Relaxed point defects in TiSi (Pnma)

Each is one defect in a periodic cell, named by the atoms that it adds and removes. Nearby atoms may have rearranged, and its site needn't be the most stable one. Unless it was free, the lattice is the bulk crystal's, which may come from another functional.

One interstitial F atom (FSi32Ti32), relaxed in PBEsol with the lattice free:
65
Lattice="-0.0129 0 9.9764 6.4747 7.2539 4.9798 -6.4748 7.2539 -4.9797" pbc="T T T"
Ti -4.386 6.338 -1.86
Si -2.948 4.527 -0.736
Ti -1.142 6.351 -0.656
Ti -1.145 2.708 -0.647
Si -3.008 8.083 -0.637
Ti -1.106 9.962 -0.598
Ti -5.365 8.154 0.651
Si -3.538 9.962 0.715
Si -3.536 6.317 0.757
Si -0.314 2.708 1.766
Ti -2.114 4.518 1.848
Si -0.3 6.34 1.755
Si -0.289 9.962 1.784
Si -0.3 13.583 1.755
Ti -2.103 8.149 1.857
Ti -2.103 11.774 1.857
Ti 2.022 2.708 3.134
Ti -4.404 6.32 3.135
Ti 2.089 6.332 3.12
Ti 2.101 9.962 3.13
Si 0.256 0.887 3.222
Si 0.256 4.529 3.222
Si 0.278 8.148 3.22
Si 0.278 11.775 3.22
Si -2.981 8.124 4.225
Si 3.526 8.143 4.244
Ti -1.161 2.708 4.347
Si -2.964 4.522 4.258
Si 3.466 4.587 4.343
Ti -1.156 6.343 4.345
Ti 5.333 6.318 4.324
Ti -1.181 9.962 4.338
Ti 1.109 4.516 5.631
Ti -5.366 8.144 5.636
Ti 1.156 8.122 5.603
Si -3.601 9.962 5.551
Ti 1.156 11.802 5.603
Si -3.561 6.322 5.704
Si 2.938 6.352 5.737
Si 2.953 9.962 5.693
Si -0.157 9.962 6.648
Si -0.29 6.329 6.744
Si -0.29 13.594 6.744
Si -0.32 2.708 6.754
Ti -2.12 4.534 6.834
Ti -2.114 8.081 6.806
Ti 4.361 8.151 6.828
Ti -2.114 11.842 6.806
F -2.414 9.962 7.72
Ti 2.072 2.708 8.08
Ti 2.071 6.349 8.114
Ti 2.117 9.962 8.106
Si 0.265 0.893 8.211
Si 0.265 4.523 8.211
Si 0.273 8.166 8.186
Si 0.273 11.757 8.186
Si 3.494 4.545 9.205
Si 3.511 8.147 9.237
Ti 5.319 6.326 9.325
Ti 1.109 4.525 10.616
Ti 1.109 8.162 10.604
Ti 1.109 11.762 10.604
Si 2.914 6.347 10.684
Si 2.936 9.962 10.697
Ti 4.354 8.136 11.814
